Relaxed structures from a DFT study of interstitial C near the interface of SiO2 on the polar faces of 4H-SiC

They can include metastable forms and reference structures, such as a clean host or a free molecule. Learned potentials proposed many of the starting structures, and made any amorphous part.

A periodic cell (C92H8O63Si120, charge -2), relaxed in HSE06:
283
Lattice="11.0972 0 0 -0.4268 11.089 0 -0.8096 0.6209 25.9901" pbc="T T T"
C 4.06 4.636 0.5
C 4.933 1.635 0.635
C 3.167 7.625 0.619
C 7.965 1.046 0.719
C 1.884 2.382 0.75
C 0.968 5.301 0.719
C 6.157 6.863 0.69
C 8.274 9.028 0.693
C 2.315 10.561 0.748
C 10.85 0.109 0.758
C 10.014 3.053 0.783
C 7.033 3.893 0.763
C 9.183 6.069 0.796
C 0.179 8.288 0.794
C 5.306 9.816 0.767
Si 3.625 2.898 1.229
Si 2.75 5.854 1.172
Si 6.599 2.177 1.34
Si 5.738 5.131 1.291
Si 7.854 7.321 1.349
Si 4.878 8.085 1.326
Si 1.889 8.818 1.337
Si 7.035 10.325 1.266
Si 1.458 0.662 1.377
Si 0.605 3.579 1.385
Si 8.736 4.324 1.385
Si -0.228 6.585 1.437
Si 9.981 9.498 1.379
Si 4.034 11.042 1.352
Si 9.634 1.362 1.492
C 3.618 2.901 3.141
C 2.749 5.847 3.11
C 1.466 0.667 3.245
C 6.598 2.153 3.213
C 8.736 4.364 3.244
C 5.728 5.115 3.178
C 7.875 7.32 3.225
C 4.881 8.067 3.196
C 1.898 8.804 3.212
C 7.038 10.309 3.172
C 4.034 11.032 3.218
C 9.607 1.383 3.315
C 0.615 3.609 3.251
C -0.224 6.573 3.281
C 9.998 9.521 3.252
Si 6.175 0.425 3.839
Si 3.183 1.179 3.84
Si 5.309 3.39 3.825
Si 2.336 4.13 3.81
Si 4.448 6.341 3.821
Si 1.494 7.073 3.85
Si 6.59 8.572 3.835
Si 3.603 9.294 3.841
Si 0.211 1.895 3.92
Si 8.311 2.636 3.867
Si 10.444 4.846 3.891
Si 7.436 5.595 3.854
Si 9.579 7.805 3.891
Si 0.619 10.027 3.88
Si 8.725 10.751 3.9
C 6.176 0.412 5.707
C 3.183 1.172 5.721
C 8.324 2.639 5.72
C 5.314 3.383 5.705
C 2.333 4.136 5.7
C 7.439 5.596 5.737
C 4.452 6.341 5.716
C 1.489 7.075 5.735
C 6.588 8.567 5.727
C 3.602 9.276 5.706
C 0.203 1.898 5.785
C 10.441 4.854 5.76
C 9.581 7.81 5.764
C 0.622 10.033 5.765
C 8.722 10.756 5.771
Si 6.616 2.144 6.309
Si 3.603 2.904 6.349
Si 4.033 10.993 6.32
Si 1.489 0.675 6.406
Si 9.579 1.398 6.393
Si 0.639 3.632 6.382
Si 8.727 4.36 6.371
Si 5.724 5.105 6.362
Si 2.76 5.845 6.382
Si -0.219 6.581 6.375
Si 7.86 7.328 6.369
Si 4.882 8.066 6.375
Si 1.91 8.798 6.387
Si 10.01 9.537 6.405
Si 7.009 10.284 6.404
C 6.626 2.142 8.13
C 4.024 10.972 8.149
C 3.596 2.906 8.215
C 0.643 3.634 8.25
C 8.725 4.357 8.239
C 5.717 5.107 8.238
C -0.218 6.589 8.242
C 7.857 7.334 8.235
C 1.487 0.682 8.287
C 9.572 1.391 8.257
C 2.755 5.845 8.27
C 4.888 8.067 8.263
C 1.91 8.804 8.268
C 10.012 9.543 8.278
C 7.008 10.288 8.288
Si 4.907 1.626 8.694
Si 6.975 3.832 8.827
Si 9.155 6.109 8.829
Si 7.844 0.932 8.948
Si 1.926 2.416 8.932
Si 10.035 3.105 8.854
Si 4.022 4.597 8.925
Si 1.049 5.352 8.91
Si 6.155 6.825 8.898
Si 3.191 7.572 8.92
Si 0.203 8.311 8.902
Si 8.291 9.053 8.911
Si 2.362 10.542 8.904
Si -0.657 11.278 8.916
Si 5.296 9.811 8.95
C 5.215 1.3 10.35
C 10.036 3.095 10.708
C 6.95 3.797 10.679
C 9.153 6.099 10.673
C 1.878 2.452 10.834
C 3.996 4.646 10.829
C 1.038 5.356 10.813
C 6.166 6.788 10.788
C 3.191 7.583 10.821
C 0.211 8.306 10.786
C 8.312 9.03 10.796
C 2.373 10.557 10.792
C -0.628 11.278 10.8
C 7.933 0.907 10.865
C 5.33 9.72 10.859
Si 8.693 4.323 11.103
Si 1.521 0.697 11.406
Si 5.753 5.044 11.394
Si -0.263 6.569 11.389
Si 7.877 7.283 11.383
Si 1.924 8.836 11.417
Si 10.028 9.55 11.389
Si 7.028 10.268 11.445
Si 9.614 1.414 11.47
Si 6.537 2.102 11.478
Si 0.574 3.638 11.457
Si 2.744 5.873 11.458
Si 4.915 8.03 11.479
Si 4.079 11.063 11.495
C 4.704 1.836 11.656
Si 3.461 3.045 11.699
C 8.73 4.317 12.828
C 1.507 0.684 13.266
C 5.813 5.054 13.28
C -0.283 6.537 13.287
C 7.904 7.255 13.28
C 1.891 8.802 13.294
C 10.031 9.556 13.261
C 7.04 10.257 13.341
C 9.622 1.446 13.443
C 0.549 3.641 13.415
C 2.762 5.869 13.371
C 4.923 8.015 13.423
C 6.701 2.147 13.503
C 4.05 10.901 13.488
C 3.505 3.003 13.654
Si 10.188 4.801 13.839
Si 7.636 5.419 13.794
Si 9.598 7.812 13.832
Si 8.382 2.864 13.926
Si 4.544 6.27 13.922
Si 1.417 7.091 13.892
Si 0.636 10.053 13.873
Si 8.743 10.772 13.925
Si 6.188 0.402 14.005
Si 3.209 1.141 13.954
Si 0.251 1.877 13.986
Si 5.358 3.375 13.972
Si 6.666 8.509 13.954
Si 2.195 4.233 14.118
Si 3.575 9.191 14.065
C 8.76 4.439 15.145
H 1.254 7.168 15.343
O 9.546 7.935 15.47
O 0.664 10.209 15.527
O 2.979 0.981 15.604
O 5.557 3.623 15.621
O 4.74 6.132 15.565
O 6.995 8.538 15.596
O 8.747 10.501 15.564
O 5.664 11.44 15.64
O 0.454 1.664 15.658
O 1.837 4.576 15.714
O 3.303 8.866 15.681
Si 8.489 8.99 16.108
Si 1.548 0.536 16.2
H 8.765 4.512 16.228
Si 5.147 4.886 16.518
H 10.409 1.76 17.06
Si 2.353 5.138 17.132
Si 3.068 8.228 17.143
Si 6.217 0.733 17.169
O 2.422 6.745 17.197
O 7.439 1.77 17.352
O 3.825 4.52 17.387
O 6.203 5.285 17.682
O 8.735 8.931 17.687
O 4.883 1.463 17.76
O 4.528 8.187 17.834
O 1.219 11.493 17.816
O 10.029 1.582 17.932
O 6.059 10.423 17.962
O 2.086 9.099 18.101
Si 8.612 2.162 18.374
O 1.488 4.582 18.389
O 8.695 3.783 18.526
O 8.928 6.478 18.733
Si 5.561 9.066 18.682
Si 8.375 7.99 18.935
Si 1.475 10.335 18.933
O 6.77 8.074 19.09
Si 4.54 2.207 19.153
O 2.976 2.577 19.316
Si 5.838 5.038 19.266
O 5.444 3.487 19.453
Si 8.665 5.071 19.497
Si 1.877 3.688 19.683
O 0.064 10.041 19.662
O 8.203 1.461 19.779
H 4.795 5.929 19.768
O 4.831 9.524 20.041
O 7.191 5.225 20.145
O 0.519 2.992 20.23
O 2.495 10.678 20.174
O 4.966 1.15 20.293
O 9.05 8.6 20.259
O 9.759 4.846 20.662
Si 4.042 10.762 20.683
Si 10.091 9.695 20.81
O 2.435 4.625 20.916
Si 8.675 1.163 21.28
Si -0.533 3.6 21.31
O 9.247 10.976 21.327
O 9.526 2.461 21.758
O 1.052 6.689 21.758
O -0.236 9.012 22.064
O 7.342 0.932 22.195
Si 1.644 5.239 22.191
O 4.499 10.692 22.239
O 0.391 4.228 22.507
Si 0.195 7.633 22.755
Si 5.62 11.536 23.062
O 9.97 6.794 23.209
O 2.518 5.506 23.524
O 5.232 1.589 23.833
O 1.146 7.92 24.036
O 8.834 4.463 24.11
O 4.102 3.705 24.218
O 9.767 2.036 24.33
O 5.069 5.998 24.303
O 3.931 8.187 24.267
O 6.668 8.257 24.276
O 2.373 10.114 24.329
O 8.708 10.383 24.337
O 6.167 10.661 24.291
O -0.001 11.252 24.329
O 2.632 1.577 24.356
Si 9.589 5.879 24.479
Si 3.675 5.179 24.614
Si 4.077 2.21 24.749
Si 5.315 7.518 24.82
Si 2.438 8.563 24.767
Si 7.313 9.678 24.836
Si 1.497 11.323 24.903
Si 9.633 11.63 24.894
Si 8.802 3.124 25.057
O 7.453 2.144 25.332
O -0.101 5.677 25.295
O 8.546 6.766 25.352
H 0.989 3.012 25.647
H 6.255 4.506 25.66
H -0.659 8.863 25.691
H 4.467 10.446 25.666

A periodic cell (C183H16O126Si240, charge +2), relaxed in HSE06:
565
Lattice="10.6704 11.089 0 -11.524 11.089 0 -0.8096 0.6209 25.9901" pbc="T T T"
C 4.064 4.634 0.513
C 3.636 15.723 0.51
C -7.926 7.625 0.635
C 3.172 7.625 0.635
C 0.973 5.3 0.732
C -4.938 6.862 0.709
C 6.159 6.865 0.709
C -2.818 9.028 0.708
C 8.277 9.033 0.711
C -3.554 12.134 0.732
C 7.54 12.136 0.743
C -6.588 12.724 0.652
C 4.51 12.723 0.659
C 0.547 16.39 0.729
C 1.889 2.382 0.769
C -1.081 3.052 0.804
C -1.909 6.067 0.817
C 0.188 8.288 0.815
C -5.789 9.816 0.786
C 5.309 9.818 0.792
C -8.777 10.562 0.766
C 2.323 10.559 0.769
C -0.665 11.199 0.772
C 10.426 11.204 0.778
C 1.465 13.469 0.77
C -1.504 14.14 0.795
C -4.487 14.981 0.779
C 6.609 14.979 0.789
C -2.334 17.16 0.806
C -0.241 19.381 0.812
Si 2.755 5.853 1.172
Si -7.894 13.988 1.232
Si 3.205 13.987 1.238
Si 2.329 16.941 1.173
Si -6.218 8.085 1.332
Si 4.879 8.087 1.335
Si 1.9 8.818 1.349
Si -4.057 10.324 1.265
Si 7.037 10.328 1.277
Si -4.922 13.265 1.343
Si -5.783 16.221 1.291
Si 5.312 16.218 1.296
Si -3.667 18.412 1.349
Si 1.471 19.909 1.345
Si 0.608 3.58 1.391
Si -2.357 4.32 1.398
Si -0.222 6.584 1.444
Si -3.24 7.321 1.353
Si -1.11 9.498 1.38
Si -7.061 11.043 1.358
Si 4.038 11.043 1.368
Si 1.039 11.749 1.385
Si -10.064 11.751 1.384
Si 6.172 13.265 1.358
Si 0.186 14.668 1.387
Si -2.78 15.412 1.382
Si -0.648 17.676 1.437
Si -1.54 20.59 1.382
Si -1.882 12.45 1.493
Si 9.209 12.455 1.507
C 2.754 5.844 3.129
C 2.329 16.933 3.128
C -3.218 7.319 3.239
C -6.214 8.071 3.218
C 4.881 8.073 3.222
C 1.91 8.804 3.239
C -4.056 10.31 3.187
C 7.038 10.313 3.198
C -7.058 11.036 3.24
C 4.04 11.036 3.248
C -4.92 13.243 3.231
C 6.171 13.24 3.245
C -7.901 13.988 3.162
C 3.199 13.988 3.168
C -5.791 16.205 3.193
C 5.304 16.201 3.2
C -3.644 18.41 3.236
C 1.481 19.896 3.235
C 0.622 3.609 3.272
C -2.358 4.357 3.272
C -0.217 6.571 3.299
C -1.092 9.519 3.264
C -10.053 11.757 3.267
C 1.05 11.755 3.265
C -1.909 12.473 3.326
C 9.179 12.477 3.344
C 0.2 14.699 3.266
C -2.779 15.455 3.254
C -0.642 17.664 3.292
C -1.521 20.612 3.266
Si 2.342 4.129 3.812
Si 4.451 6.343 3.819
Si -4.501 8.571 3.829
Si 6.595 8.573 3.833
Si -5.344 11.515 3.837
Si -8.337 12.268 3.842
Si -6.209 14.482 3.82
Si 4.887 14.476 3.843
Si 1.921 15.216 3.818
Si -4.081 16.686 3.845
Si 4.025 17.43 3.821
Si 1.076 18.162 3.847
Si 0.213 1.896 3.923
Si -0.65 4.844 3.894
Si -3.657 5.595 3.854
Si 1.501 7.073 3.852
Si -1.512 7.803 3.888
Si -7.487 9.303 3.851
Si 3.61 9.308 3.865
Si 0.624 10.025 3.879
Si -2.365 10.749 3.891
Si 8.728 10.751 3.901
Si 5.748 11.518 3.862
Si 2.765 12.268 3.856
Si -0.205 12.984 3.913
Si -3.203 13.728 3.856
Si 7.874 13.722 3.893
Si -1.07 15.936 3.883
Si -1.939 18.895 3.886
Si 0.194 21.116 3.879
C 2.343 4.131 5.73
C -3.653 5.597 5.749
C 4.455 6.344 5.729
C -4.504 8.567 5.735
C 6.592 8.566 5.736
C -7.487 9.296 5.75
C -5.343 11.507 5.732
C -3.187 13.732 5.727
C -6.202 14.474 5.723
C 4.89 14.471 5.746
C 1.925 15.217 5.732
C -4.078 16.686 5.744
C 4.031 17.434 5.729
C 1.073 18.165 5.747
C 0.205 1.897 5.803
C -0.652 4.849 5.777
C 1.497 7.073 5.753
C -1.51 7.807 5.773
C 3.61 9.304 5.762
C 0.625 10.029 5.776
C -2.368 10.756 5.777
C 8.726 10.755 5.784
C 5.747 11.506 5.756
C -8.336 12.262 5.753
C 2.764 12.262 5.76
C -0.211 12.987 5.789
C 7.873 13.721 5.776
C -1.069 15.944 5.764
C -1.936 18.898 5.772
C 0.199 21.121 5.78
Si -7.055 11.013 6.334
Si -4.887 13.242 6.278
Si -7.911 13.992 6.339
Si -2.78 15.457 6.349
Si -5.792 16.205 6.346
Si 0.64 3.629 6.379
Si -2.369 4.361 6.371
Si 2.766 5.847 6.38
Si -0.214 6.578 6.369
Si -3.229 7.327 6.358
Si -6.207 8.064 6.364
Si 4.887 8.069 6.366
Si 1.911 8.798 6.387
Si -1.081 9.53 6.393
Si -4.076 10.276 6.381
Si 7.016 10.278 6.393
Si 4.042 11.027 6.387
Si -10.04 11.758 6.4
Si 1.065 11.757 6.396
Si -1.926 12.486 6.361
Si 9.152 12.484 6.385
Si 6.161 13.226 6.375
Si 3.192 13.982 6.382
Si 0.224 14.72 6.369
Si 5.306 16.199 6.357
Si 2.341 16.934 6.377
Si -0.636 17.671 6.362
Si -3.657 18.42 6.355
Si 1.483 19.886 6.382
Si -1.513 20.622 6.396
C -4.858 13.24 8.138
C -0.212 6.582 8.249
C -3.236 7.336 8.238
C -1.925 12.483 8.241
C -2.775 15.454 8.236
C -5.799 16.2 8.245
C 5.3 16.203 8.243
C -0.631 17.676 8.242
C -3.662 18.423 8.235
C 0.652 3.628 8.265
C -2.365 4.359 8.252
C 2.761 5.836 8.289
C -6.21 8.069 8.269
C 4.886 8.063 8.266
C -9.182 8.803 8.281
C 1.908 8.796 8.281
C -1.085 9.536 8.281
C -4.082 10.283 8.288
C 7.014 10.28 8.287
C -7.052 11.012 8.255
C 4.038 11.021 8.286
C -10.038 11.762 8.306
C 1.061 11.759 8.288
C 9.152 12.481 8.261
C 6.155 13.216 8.26
C -7.899 13.978 8.266
C 3.191 13.976 8.283
C 0.228 14.72 8.251
C 2.336 16.934 8.279
C -1.511 20.626 8.285
Si -6.552 12.754 8.598
Si -1.061 3.107 8.848
Si -1.936 6.116 8.824
Si -1.468 14.197 8.832
Si 6.563 14.946 8.833
Si -4.508 14.962 8.786
Si -2.354 17.214 8.81
Si 1.049 5.349 8.913
Si -4.932 6.829 8.885
Si -7.908 7.563 8.914
Si 3.189 7.568 8.915
Si 0.199 8.301 8.899
Si -2.796 9.044 8.899
Si -5.785 9.781 8.915
Si 5.309 9.785 8.92
Si -8.765 10.523 8.907
Si 2.338 10.522 8.912
Si -11.767 11.267 8.91
Si -0.649 11.264 8.896
Si -3.617 12.008 8.87
Si 7.445 12.007 8.915
Si 4.457 12.74 8.937
Si -9.613 13.491 8.923
Si 1.491 13.49 8.917
Si -7.49 15.697 8.919
Si 3.609 15.696 8.914
Si 0.631 16.437 8.903
Si -5.36 17.925 8.883
Si -0.228 19.392 8.895
Si -3.23 20.137 8.9
C -6.27 12.801 10.453
C -1.071 3.093 10.711
C -1.944 6.124 10.674
C -1.466 14.182 10.697
C 6.544 14.936 10.684
C -4.54 14.953 10.656
C -2.365 17.215 10.662
C 1.036 5.346 10.829
C -4.937 6.829 10.785
C -7.912 7.563 10.826
C 3.186 7.57 10.825
C 0.187 8.296 10.791
C -2.813 9.049 10.797
C -5.81 9.794 10.845
C 5.304 9.78 10.825
C -8.812 10.5 10.813
C 2.329 10.523 10.801
C -11.782 11.271 10.805
C -0.656 11.268 10.79
C -3.608 12.001 10.806
C 7.442 12.009 10.826
C -9.672 13.504 10.847
C 1.481 13.497 10.824
C 3.605 15.696 10.821
C 0.621 16.431 10.814
C -5.37 17.91 10.783
C -0.252 19.376 10.789
C -3.24 20.13 10.795
C 4.449 12.737 10.867
C -7.511 15.684 10.853
Si -2.387 4.359 11.094
Si -2.764 15.459 11.077
Si -5.336 5.086 11.389
Si -0.274 6.57 11.404
Si -3.223 7.298 11.39
Si 1.888 8.807 11.42
Si -1.088 9.542 11.395
Si 7.01 10.278 11.441
Si -10.092 11.757 11.433
Si 1.055 11.764 11.405
C -7.129 12.641 11.35
Si -5.768 16.187 11.399
Si -0.691 17.642 11.394
Si -3.652 18.387 11.385
Si 1.433 19.841 11.434
Si -1.528 20.626 11.398
Si -1.531 1.424 11.461
Si 0.537 3.646 11.476
Si 2.735 5.873 11.473
Si -6.203 8.028 11.478
Si 4.894 8.063 11.467
Si -4.078 10.275 11.452
Si 4.02 10.998 11.482
Si -1.889 12.511 11.451
Si -4.669 13.327 11.502
Si 6.169 13.251 11.452
Si 3.172 13.987 11.5
Si 0.185 14.709 11.45
Si 2.331 16.92 11.456
Si -7.192 10.738 11.654
Si -8.175 14.168 11.71
C -2.374 4.339 12.817
C -2.808 15.411 12.801
C -5.293 5.075 13.266
C -0.301 6.535 13.304
C -3.21 7.267 13.283
C 1.867 8.803 13.291
C -1.091 9.558 13.262
C -4.088 10.277 13.332
C 7.009 10.275 13.328
C -10.061 11.762 13.283
C 1.042 11.767 13.259
C -5.722 16.168 13.269
C -0.73 17.61 13.292
C -3.636 18.35 13.277
C 1.432 19.866 13.31
C -1.521 20.64 13.264
C -1.53 1.448 13.434
C 0.534 3.631 13.429
C 2.759 5.866 13.381
C -6.193 8.041 13.42
C 4.908 8.054 13.405
C 4.013 10.979 13.403
C -1.948 12.537 13.426
C -4.935 13.259 13.37
C 6.184 13.263 13.381
C 0.126 14.71 13.399
C 2.344 16.938 13.357
C -7.109 10.923 13.508
C 3.146 14.006 13.46
C -8.007 14.052 13.595
Si -3.479 5.433 13.794
Si -1.338 15.872 13.83
Si -3.896 16.524 13.786
Si -1.943 18.896 13.846
Si -2.76 2.881 13.878
Si -0.934 4.801 13.86
Si -6.556 6.276 13.93
Si 4.538 6.307 13.932
Si 1.398 7.093 13.91
Si -1.517 7.817 13.85
Si -10.503 10.032 13.901
Si 0.609 10.052 13.885
Si -2.371 10.769 13.934
Si 8.712 10.768 13.935
Si -3.161 13.968 13.892
Si 0.974 18.134 13.906
Si 0.198 1.871 14.013
Si -4.443 8.513 13.969
Si 6.653 8.524 13.963
Si 3.545 9.22 14.037
Si -5.359 11.494 13.99
Si 5.733 11.517 13.973
Si -8.403 12.225 14.028
Si 2.728 12.233 13.963
Si -0.202 12.96 13.993
Si -6.191 14.526 13.991
Si 4.911 14.496 13.963
Si 1.81 15.275 14.044
Si 2.172 4.244 14.128
Si -7.571 9.15 14.105
C -2.403 4.409 15.137
C -2.815 15.493 15.123
H 1.241 7.172 15.356
H 0.815 18.2 15.353
O -1.575 7.948 15.476
O -10.454 10.202 15.54
O 0.653 10.222 15.525
O -1.997 19.021 15.472
O -6.326 6.146 15.554
O 4.788 6.156 15.55
O 6.986 8.55 15.587
O -4.119 8.566 15.592
O 3.313 8.941 15.647
O -2.377 10.513 15.559
O 8.727 10.5 15.56
O 5.633 11.531 15.586
O -5.463 11.576 15.59
O -8.602 12.094 15.643
O 2.514 12.115 15.589
O -0.006 12.752 15.647
O -5.985 14.726 15.606
O 5.079 14.713 15.588
O 0.41 1.649 15.665
O 1.868 4.544 15.712
O -7.811 8.881 15.699
O 1.54 15.563 15.653
Si -2.623 9.004 16.136
Si -3.046 20.081 16.133
H -2.424 4.449 16.222
Si 1.091 11.637 16.224
H -2.83 15.531 16.208
Si -10.037 11.613 16.257
Si -6.36 16.006 16.537
Si 4.739 15.988 16.527
H -0.717 1.805 17.105
Si 2.36 5.167 17.14
O 2.434 6.774 17.104
Si 3.069 8.268 17.121
H -1.119 12.89 17.112
Si 1.945 16.188 17.105
O 1.978 17.804 17.12
Si -8.056 8.204 17.173
Si -5.316 11.842 17.171
Si 5.787 11.84 17.154
O -4.076 12.852 17.339
O 7.017 12.867 17.326
O -7.69 15.643 17.368
O 3.428 15.63 17.396
O -4.852 5.276 17.656
O -2.362 8.949 17.698
O 4.451 12.551 17.744
O -5.291 16.376 17.674
O -2.779 20.023 17.695
O -6.594 8.161 17.837
O 4.53 8.201 17.785
O -5.07 10.389 17.846
O -9.907 11.469 17.847
O 1.207 11.506 17.821
O -6.648 12.561 17.756
O 6.065 10.409 17.868
O -1.091 1.559 17.958
O -1.511 12.644 17.957
O -9.053 9.072 18.098
O 2.077 9.125 18.06
O 1.052 15.628 18.324
O 1.494 4.629 18.385
Si -2.922 13.248 18.4
Si 8.166 13.254 18.396
O -2.4 3.788 18.51
O -2.83 14.872 18.503
Si 5.567 9.076 18.647
O -2.163 6.486 18.716
Si -5.544 9.063 18.657
O -2.593 17.566 18.713
Si -2.721 7.991 18.948
Si 1.467 10.337 18.946
Si -3.149 19.072 18.947
O -4.332 8.076 19.049
Si -9.645 10.302 18.973
O -4.759 19.16 19.044
Si 4.119 13.3 19.148
Si -6.997 13.311 19.156
Si -5.237 5.036 19.256
O -8.559 13.699 19.269
O 2.558 13.679 19.289
Si -5.664 16.132 19.276
O -6.074 14.583 19.423
O 5.045 14.571 19.412
Si -2.417 5.078 19.493
Si -2.839 16.159 19.491
Si 1.873 3.714 19.685
O 0.057 10.027 19.655
Si 1.445 14.776 19.663
H -6.712 17.033 19.748
H 4.379 17.018 19.724
O -0.385 21.1 19.679
O -3.355 12.551 19.791
O 7.734 12.554 19.787
O -6.245 9.569 20.001
O 4.842 9.553 19.991
O -3.894 5.235 20.134
O -4.313 16.311 20.144
O 0.516 3.009 20.209
O -8.604 10.649 20.18
O 2.5 10.675 20.164
O 0.096 14.072 20.21
O -2.06 8.605 20.268
O 4.54 12.245 20.284
O -6.594 12.257 20.298
O -2.498 19.678 20.277
O -1.738 15.932 20.639
O -1.327 4.853 20.653
Si -7.055 10.769 20.689
Si 4.049 10.767 20.677
Si -1.01 9.695 20.821
Si -1.459 20.773 20.839
O 2.44 4.638 20.913
O 1.996 15.743 20.868
Si -0.53 3.603 21.307
O -1.849 10.983 21.32
O 9.226 10.976 21.323
Si -2.853 12.255 21.292
Si 8.232 12.257 21.289
Si -0.945 14.683 21.303
O -1.571 2.463 21.745
O -1.996 13.556 21.749
O 1.057 6.694 21.77
O 0.633 17.792 21.762
O -0.236 9.014 22.069
O -0.681 20.102 22.089
Si 1.647 5.244 22.197
O -6.585 10.683 22.235
O 4.511 10.679 22.226
O -4.178 12.021 22.211
O 6.91 12.029 22.212
Si 1.227 16.337 22.173
O 0.398 4.223 22.503
O -0.017 15.313 22.491
Si 0.198 7.637 22.766
Si -0.228 18.721 22.767
Si -5.473 11.528 23.074
Si 5.617 11.526 23.07
O -1.121 6.796 23.227
O -1.544 17.871 23.217
O 2.522 5.501 23.533
O 2.112 16.585 23.505
O -6.293 12.662 23.849
O 4.795 12.655 23.85
O -2.267 4.467 24.132
O 1.147 7.928 24.051
O -2.69 15.552 24.125
O 0.722 19.005 24.052
O -7.407 14.792 24.237
O 3.696 14.79 24.243
O -1.336 2.038 24.341
O -6.019 5.995 24.324
O -7.159 8.187 24.286
O -4.417 8.247 24.298
O 3.937 8.186 24.283
O -8.717 10.117 24.348
O -4.929 10.652 24.306
O 6.163 10.65 24.302
O 0.006 11.242 24.349
O -1.754 13.121 24.336
O -6.447 17.084 24.326
O -4.843 19.336 24.302
O 2.392 10.121 24.352
O -2.382 10.378 24.353
O -11.098 11.252 24.35
O -8.895 12.672 24.379
O 2.198 12.678 24.387
O -2.813 21.472 24.358
Si -1.503 5.88 24.492
Si -1.926 16.964 24.488
Si -7.843 16.265 24.617
Si 3.255 16.264 24.61
Si -5.776 7.516 24.83
Si 5.32 7.518 24.83
Si -8.656 8.563 24.773
Si 2.443 8.566 24.773
Si -3.777 9.672 24.842
Si 7.315 9.677 24.845
Si -7.444 13.295 24.756
Si 3.653 13.294 24.763
Si -9.598 11.324 24.912
Si 1.504 11.323 24.916
Si -1.458 11.626 24.899
Si 9.632 11.633 24.903
Si -2.299 3.125 25.068
Si -2.718 14.21 25.06
O -0.097 5.665 25.314
O -4.067 13.231 25.35
O -0.52 16.751 25.311
O -2.536 6.77 25.378
O 7.025 13.232 25.36
O -2.956 17.863 25.367
H 0.993 3.011 25.665
H -0.64 8.861 25.711
H -6.63 10.446 25.684
H 4.47 10.45 25.69
H 0.575 14.098 25.666
H -5.268 15.592 25.674
H 5.83 15.587 25.685
H -1.072 19.958 25.707
